Relaxed crystal structures

ZrCu6Ga6 (Immm), relaxed in r2SCAN:
{"group": "Immm", "cell": {"a": 5.124, "b": 8.285, "c": 8.51}, "sites": [["Zr", "2a", 0, 0, 0], ["Cu", "4h", 0, 0.2577, 0.5], ["Cu", "8k", 0.25, 0.25, 0.25], ["Ga", "4g", 0, 0.3457, 0], ["Ga", "4i", 0, 0, 0.3419], ["Ga", "4j", 0.5, 0, 0.173]]}

Cu6AgZn6 (I4/mmm), relaxed in r2SCAN:
{"group": "I4/mmm", "cell": {"a": 2.938, "c": 38.645}, "sites": [["Ag", "2a", 0, 0, 0], ["Cu", "4e", 0, 0, 0.0838], ["Cu", "4e", 0, 0, 0.1583], ["Cu", "4e", 0, 0, 0.2321], ["Zn", "4e", 0, 0, 0.4535], ["Zn", "4e", 0, 0, 0.3791], ["Zn", "4e", 0, 0, 0.3041]]}

Cu6AgAu6 (I4/mmm), relaxed in r2SCAN:
{"group": "I4/mmm", "cell": {"a": 2.855, "c": 47}, "sites": [["Ag", "2a", 0, 0, 0], ["Cu", "4e", 0, 0, 0.0832], ["Cu", "4e", 0, 0, 0.1591], ["Cu", "4e", 0, 0, 0.2347], ["Au", "4e", 0, 0, 0.4546], ["Au", "4e", 0, 0, 0.3789], ["Au", "4e", 0, 0, 0.303]]}

Cu6Zn6Al (I4/mmm), relaxed in r2SCAN:
{"group": "I4/mmm", "cell": {"a": 2.893, "c": 39.197}, "sites": [["Al", "2a", 0, 0, 0], ["Zn", "4e", 0, 0, 0.0772], ["Zn", "4e", 0, 0, 0.1527], ["Zn", "4e", 0, 0, 0.2285], ["Cu", "4e", 0, 0, 0.4614], ["Cu", "4e", 0, 0, 0.3851], ["Cu", "4e", 0, 0, 0.3094]]}

Cu6Be6Zn (I4/mmm), relaxed in r2SCAN:
{"group": "I4/mmm", "cell": {"a": 2.671, "c": 35.991}, "sites": [["Zn", "2a", 0, 0, 0], ["Be", "4e", 0, 0, 0.086], ["Be", "4e", 0, 0, 0.1597], ["Be", "4e", 0, 0, 0.2333], ["Cu", "4e", 0, 0, 0.4515], ["Cu", "4e", 0, 0, 0.3774], ["Cu", "4e", 0, 0, 0.3027]]}

Cu6Zn6Ge (I4/mmm), relaxed in r2SCAN:
{"group": "I4/mmm", "cell": {"a": 2.992, "c": 37.258}, "sites": [["Ge", "2a", 0, 0, 0], ["Zn", "4e", 0, 0, 0.0797], ["Zn", "4e", 0, 0, 0.1543], ["Zn", "4e", 0, 0, 0.229], ["Cu", "4e", 0, 0, 0.4587], ["Cu", "4e", 0, 0, 0.3837], ["Cu", "4e", 0, 0, 0.3083]]}

Cu6Zn6Al (Fmm2), relaxed in r2SCAN:
{"group": "Fmm2", "cell": {"a": 12.262, "b": 12.385, "c": 8.731}, "sites": [["Cu", "8d", 0.106, 0, 0.109], ["Zn", "8c", 0, 0.1059, 0.9001], ["Cu", "8d", 0.171, 0, 0.828], ["Cu", "8c", 0, 0.1714, 0.1714], ["Cu", "4a", 0, 0, 0.3588], ["Cu", "4a", 0, 0, 0.6449], ["Cu", "16e", 0.1809, 0.1761, 0.0008], ["Al", "8d", 0.3073, 0, 0.0405], ["Zn", "8c", 0, 0.312, 0.9629], ["Zn", "16e", 0.1738, 0.1348, 0.3057], ["Zn", "16e", 0.1356, 0.177, 0.6916]]}
